Relaxed surfaces of Ca2B6O11 (P4bm)

Miller indices refer to the conventional cell with roughly a = 8.7 Å, c = 4.2 Å. A slab's termination, or an adsorbate's site, needn't be the most stable one. Unless it was free, the lattice is the bulk crystal's, which may come from another functional.

A (210) slab (36 B, 12 Ca and 66 O atoms), relaxed in r2SCAN with the first 41 atoms held:
114
Lattice="4.2371 0 0 0 19.746 0 0 0 26.6994" pbc="T T F"
O 2.605 17.17 11.291
Ca 0.172 9.69 11.459
O 2.605 14.71 11.577
O 0.806 7.512 11.971
Ca 0.172 18.491 11.995
O 2.605 3.725 12.133
B 2.223 16.028 12.081
O 2.605 0.224 12.224
O 0.38 11.848 12.179
B 2.223 7.667 12.277
Ca 0.172 5.204 12.362
O 0.806 16.184 12.386
O 2.605 8.985 12.78
Ca 0.172 14.006 12.898
O 2.605 6.525 13.066
B 2.223 0.664 13.541
B 2.223 3.337 13.49
B 0.225 11.387 13.56
O 2.978 16.028 13.572
O 0.806 0.356 13.692
B 0.225 16.39 13.693
O 0.806 3.488 13.797
O 0.806 10.08 13.766
O 2.605 2.02 13.929
B 2.223 9.775 13.922
O 2.978 11.267 13.922
O 0.38 17.771 14.153
O 2.978 4.53 14.384
B 2.223 6.022 14.385
O 2.605 13.776 14.377
O 0.806 5.717 14.54
O 0.806 12.309 14.509
O 0.806 15.441 14.614
B 0.225 19.152 14.613
B 0.225 4.41 14.747
O 2.978 19.515 14.734
B 2.223 12.46 14.817
B 2.223 15.133 14.765
O 2.605 9.271 15.24
Ca 0.172 1.791 15.408
O 2.605 6.811 15.526
O 1.1 15.404 7.629
O 2.627 2.814 7.688
Ca 0.301 17.465 7.715
O 2.04 7.648 7.916
O 1.943 12.007 7.976
Ca 4.111 6.769 8.051
O 1.137 4.577 8.234
O 0.309 19.621 8.188
B 2.413 3.965 8.304
Ca 4.121 13.099 8.27
Ca 0.411 2.065 8.519
B 2.065 15.591 8.54
O 2.559 16.964 8.749
B 1.717 8.562 8.863
O 2.287 9.82 8.922
B 1.679 11.084 8.907
O 3.262 4.596 9.202
O 2.683 14.599 9.211
B 0.446 4.702 9.547
B 0.257 19.31 9.542
O 0.566 8.313 9.642
O 0.621 11.254 9.833
O 0.805 17.964 9.877
B 2.239 17.757 10.018
O 2.952 19.158 10.01
O 0.599 5.962 10.187
O 0.925 3.571 10.417
O 0.828 0.49 10.506
O 2.666 1.93 10.49
O 3.031 12.593 10.494
O 0.872 13.58 10.469
B 2.296 13.844 10.473
B 0.151 7.288 10.707
B 2.242 0.569 10.846
B 0.183 12.353 10.755
O 2.995 7.534 10.928
B 2.094 3.077 10.995
B 2.036 8.111 15.768
O 0.818 19.293 15.897
Ca 0.19 10.53 16.031
O 0.308 3.964 16.096
O 2.604 12.029 16.143
O 2.582 15.537 16.133
B 2.247 19.458 16.145
Ca 0.226 17.016 16.368
O 0.965 8.241 16.537
O 2.383 1.08 16.724
Ca 0.461 6.052 16.843
O 2.734 18.413 16.966
B 2.144 14.996 17.396
B 2.34 12.362 17.559
O 0.949 12.043 17.806
O 2.492 13.802 17.849
B 2.207 1.096 18.119
O 1.289 15.897 18.093
O 3.109 11.397 18.422
B 0.195 11.189 18.526
O 0.343 18.095 18.456
B 3.172 18.554 18.454
O 1.252 2.031 18.582
B 0.737 3.268 18.657
O 1.473 4.448 18.666
O 3.397 8.338 18.715
B 1.336 17.194 18.715
B 2.809 4.623 18.798
O 3.183 5.979 18.768
O 2.844 0.19 18.871
O 3.625 3.535 18.866
B 2.61 7.271 18.928
B 0.481 8.658 18.924
O 0.793 9.968 18.99
O 1.291 7.51 19.167
O 2.492 17.576 19.264

A (111) slab (36 B, 12 Ca and 66 O atoms), relaxed in r2SCAN with the first 42 atoms held:
114
Lattice="9.7946 0 0 1.8329 9.6215 0 0 0 25.1436" pbc="T T F"
O 5.502 0.5 10.621
Ca 5.357 8.485 10.609
O 9.678 2.432 11.016
O 8.181 4.242 11.016
Ca 10.418 4.568 11.56
O 3.864 4.865 11.653
O 1.521 7.696 11.653
B 5.393 5.518 11.823
B 2.449 9.076 11.823
B 5.103 0.171 12.064
O 9.386 0.437 12.173
O 3.714 0.546 12.203
O 6.166 4.327 12.173
O 7.045 8.357 12.203
B 9.374 1.868 12.325
B 7.57 4.048 12.325
O 7.845 2.439 12.685
O 2.367 3.33 12.703
O 9.528 6.513 12.703
Ca 4.604 2.71 12.838
O 5.405 6.609 12.762
Ca 9.338 8.826 12.838
O 3.523 8.883 12.762
B 2.979 4.628 12.882
B 10.917 6.871 12.882
O 5.964 0.883 13.01
O 1.983 5.694 13.01
B 2.793 0.095 13.238
B 6.43 7.536 13.238
O 10.147 2.428 13.433
O 8.265 4.702 13.433
B 6.959 1.706 13.699
B 1.756 2.508 13.74
B 8.607 6.067 13.74
O 2.451 1.253 14.022
O 3.865 4.57 14.022
O 7.504 6.984 14.022
O 11.026 7.752 14.022
Ca 3.524 6.968 14.115
O 5.502 8.605 14.127
O 7.845 0.915 14.522
O 6.348 2.725 14.522
O 2.493 3.823 7.471
O 10.038 5.78 7.557
Ca 2.297 5.937 7.86
O 5.809 6.48 8.322
O 3.568 9.205 8.319
O 1.64 1.89 8.504
O 7.292 0.193 8.603
B 2.396 0.771 8.647
B 2.142 3.238 8.561
B 7.142 6.791 8.625
O 5.642 1.939 8.682
B 9.487 5.437 8.719
O 8.002 5.775 8.77
B 6.888 1.471 8.915
O 7.453 8.116 8.851
Ca 9.543 0.808 9.132
O 1.627 8.06 9.142
O 3.619 0.748 9.224
O 9.552 3.969 9.165
Ca 6.47 4.174 9.189
O 4.322 4.821 9.209
B 8.576 8.739 9.339
O 7.841 2.325 9.405
B 4.857 6.151 9.398
B 3.024 8.33 9.38
O 3.777 7.116 9.573
B 4.733 1.528 9.777
O 2.347 3.744 9.902
O 10.304 6.118 9.971
B 8.848 3.295 10.155
B 3.702 3.985 10.218
B 10.557 7.467 10.171
O 9.355 8.292 10.373
O 4.45 2.752 10.532
O 5.741 6.091 10.574
O 3.071 9.265 10.554
Ca 8.775 3.247 15.119
O 1.984 3.366 15.112
O 9.475 6.153 15.074
B 3.386 3.966 15.259
B 10.392 7.338 15.265
B 8.087 0.167 15.646
O 4.249 2.739 15.619
B 5.063 8.195 15.571
B 5.608 2.942 15.659
O 9.493 8.482 15.747
O 5.212 6.785 15.784
O 3.739 8.64 15.872
O 1.659 7.087 16.226
Ca 2.36 1.361 16.309
O 3.51 4.932 16.322
Ca 7.569 6.612 16.282
O 8.973 0.798 16.505
O 6.109 8.919 16.545
B 5.242 0.139 16.587
O 6.289 3.627 16.618
O 6.14 0.966 16.736
B 4.391 6.017 16.888
B 2.77 7.848 16.907
Ca 1.386 4.958 17.104
O 8.793 4.693 17.163
O 3.557 6.904 17.596
B 9.547 0.365 17.719
O 1.338 2.702 17.809
B 6.192 4.412 17.751
O 5.44 5.515 17.784
O 2.286 8.862 17.814
B 8.427 4.148 18.367
B 10.06 2.508 18.595
O 9.483 1.261 18.748
O 7.108 4.172 18.75
O 9.383 3.581 19.182

A (100) slab (24 B, 8 Ca and 44 O atoms), relaxed in r2SCAN with the first 40 atoms held:
76
Lattice="4.2371 0 0 0 8.8307 0 0 0 32.8479" pbc="T T F"
O 0.806 5.045 11.925
O 0.806 0.63 12.092
B 2.223 0.632 12.434
Ca 0.172 2.807 12.608
O 2.605 8.089 12.63
O 2.978 5.715 12.917
B 0.225 5.445 13.187
O 2.605 1.586 13.474
O 0.806 6.706 13.587
B 2.223 7.049 13.584
O 0.38 4.415 14.216
B 2.223 1.782 14.849
O 0.806 2.124 14.846
O 2.605 7.244 14.958
B 0.225 3.386 15.246
O 2.978 3.116 15.516
O 2.605 0.742 15.803
Ca 0.172 6.024 15.825
B 2.223 8.198 15.998
O 0.806 8.201 16.341
O 0.806 3.786 16.507
B 2.223 3.783 16.85
Ca 0.172 1.609 17.023
O 2.605 5.157 17.045
O 2.978 7.531 17.332
B 0.225 7.801 17.602
O 2.605 2.829 17.89
B 2.223 6.197 17.999
O 0.806 6.54 18.002
O 0.38 0 18.632
O 0.806 2.291 19.261
B 2.223 2.633 19.264
O 2.605 6.002 19.374
B 0.225 1.029 19.661
O 2.978 1.299 19.931
O 2.605 3.673 20.218
Ca 0.172 7.222 20.24
B 2.223 5.048 20.414
O 0.806 5.045 20.756
O 0.806 0.63 20.923
O 0.285 7.797 7.206
O 2.254 2.282 7.443
Ca 2.104 0.033 7.822
B 2.276 3.386 8.015
B 4.158 6.888 8.099
O 2.784 6.779 8.33
O 2.377 4.45 8.674
O 0.652 6.103 8.993
B 2.055 5.86 9.132
O 0.511 0.124 9.716
O 0.968 2.391 10.453
O 2.461 5.994 10.549
B 0.504 1.014 10.697
B 2.246 2.558 10.9
O 2.965 1.377 11.155
Ca 0.146 7.218 11.162
O 2.71 3.724 11.419
B 2.214 5.113 11.638
B 2.214 0.697 21.21
O 2.71 8.14 21.429
Ca 0.146 2.802 21.686
O 2.965 5.793 21.693
B 2.246 6.973 21.947
B 0.504 5.43 22.151
O 2.461 1.578 22.299
O 0.968 6.806 22.395
O 0.511 4.539 23.132
B 2.055 1.445 23.716
O 0.652 1.688 23.855
O 2.377 0.035 24.174
O 2.784 2.364 24.518
B 4.158 2.473 24.749
B 2.276 7.801 24.833
Ca 2.104 4.448 25.026
O 2.254 6.697 25.405
O 0.285 3.382 25.642

A (100) slab (48 B, 16 Ca and 88 O atoms), relaxed in r2SCAN with the first 78 atoms held:
152
Lattice="8.4741 0 0 0 8.8307 0 0 0 32.6814" pbc="T T F"
O 0.38 0 11.925
O 4.617 0 11.925
O 0.806 2.291 12.555
O 5.043 2.291 12.555
B 2.223 2.633 12.558
B 6.46 2.633 12.558
O 2.605 6.002 12.667
O 6.842 6.002 12.667
B 0.225 1.029 12.955
B 4.462 1.029 12.955
O 2.978 1.299 13.225
O 7.215 1.299 13.225
O 2.605 3.673 13.512
O 6.842 3.673 13.512
Ca 0.172 7.222 13.534
Ca 4.409 7.222 13.534
B 2.223 5.048 13.707
B 6.46 5.048 13.707
O 0.806 5.045 14.05
O 5.043 5.045 14.05
O 0.806 0.63 14.216
O 5.043 0.63 14.216
B 2.223 0.632 14.559
B 6.46 0.632 14.559
Ca 0.172 2.807 14.732
Ca 4.409 2.807 14.732
O 2.605 8.089 14.754
O 6.842 8.089 14.754
O 2.978 5.715 15.041
O 7.215 5.715 15.041
B 0.225 5.445 15.311
B 4.462 5.445 15.311
O 2.605 1.586 15.599
O 6.842 1.586 15.599
O 0.806 6.706 15.711
O 5.043 6.706 15.711
B 2.223 7.049 15.708
B 6.46 7.049 15.708
O 0.38 4.415 16.341
O 4.617 4.415 16.341
B 2.223 1.782 16.973
B 6.46 1.782 16.973
O 0.806 2.124 16.97
O 5.043 2.124 16.97
O 2.605 7.244 17.083
O 6.842 7.244 17.083
B 0.225 3.386 17.37
B 4.462 3.386 17.37
O 2.978 3.116 17.64
O 7.215 3.116 17.64
O 2.605 0.742 17.927
O 6.842 0.742 17.927
Ca 0.172 6.024 17.949
Ca 4.409 6.024 17.949
B 2.223 8.198 18.123
B 6.46 8.198 18.123
O 0.806 8.201 18.465
O 5.043 8.201 18.465
O 0.806 3.786 18.632
O 5.043 3.786 18.632
B 2.223 3.783 18.974
B 6.46 3.783 18.974
Ca 0.172 1.609 19.148
Ca 4.409 1.609 19.148
O 2.605 5.157 19.17
O 6.842 5.157 19.17
O 2.978 7.531 19.457
O 7.215 7.531 19.457
B 0.225 7.801 19.727
B 4.462 7.801 19.727
O 2.605 2.829 20.014
O 6.842 2.829 20.014
B 2.223 6.197 20.124
B 6.46 6.197 20.124
O 0.806 6.54 20.126
O 5.043 6.54 20.126
O 0.38 0 20.756
O 4.617 0 20.756
O 3.142 2.266 7.012
O 5.485 2.168 7.308
O 0.522 4.607 7.36
O 0.853 2.187 7.624
B 2.13 1.681 7.709
B 4.261 2.726 7.678
B 0.834 3.561 8.018
O 6.266 7.322 8.107
O 2.155 7.158 8.173
B 6.412 2.057 8.3
Ca 8.27 6.288 8.564
O 2.405 0.715 8.664
O 4.154 3.504 8.774
Ca 4.079 6.07 8.831
B 1.816 8.235 8.841
B 5.955 8.368 8.833
O 6.66 0.836 8.88
O 6.978 3.175 8.904
O 1.183 3.558 9.458
O 0.607 8.304 9.573
O 4.782 8.43 9.586
Ca 0.239 1.584 10.164
B 6.835 3.768 10.182
Ca 4.432 1.744 10.33
B 2.193 3.907 10.325
O 6.79 5.091 10.288
O 2.658 5.153 10.419
O 7.233 7.426 10.76
O 2.978 7.484 10.788
B 0.15 7.72 10.892
B 4.372 7.789 10.887
O 5.076 6.554 11.133
O 2.612 2.844 11.173
O 6.845 2.786 11.169
O 0.84 6.522 11.201
B 2.265 6.318 11.298
B 6.494 6.301 11.278
B 2.257 2.53 21.403
B 6.502 2.513 21.383
O 0.839 2.277 21.548
O 5.077 2.308 21.481
O 2.607 6.044 21.512
O 6.849 5.986 21.508
B 0.135 1.042 21.794
B 4.387 1.111 21.789
O 7.215 1.347 21.893
O 2.996 1.405 21.922
O 6.895 3.678 22.262
O 2.553 3.74 22.393
B 6.43 4.924 22.356
Ca 0.195 7.086 22.351
B 2.598 5.062 22.5
Ca 4.476 7.247 22.518
O 0.545 0.401 23.095
O 4.844 0.527 23.108
O 5.42 5.273 23.223
B 1.718 0.463 23.849
B 6.053 0.596 23.84
Ca 8.316 2.76 23.85
O 2.741 5.656 23.777
O 2.423 7.994 23.801
O 8.391 5.326 23.908
O 6.642 8.116 24.018
Ca 4.033 2.542 24.117
B 2.175 6.774 24.381
O 6.392 1.672 24.509
O 2.029 1.508 24.574
B 5.071 5.27 24.663
B 0.024 6.105 25.003
B 6.367 7.15 24.972
O 5.09 6.644 25.057
O 4.759 4.224 25.321
O 1.248 6.662 25.373
O 7.379 6.565 25.67
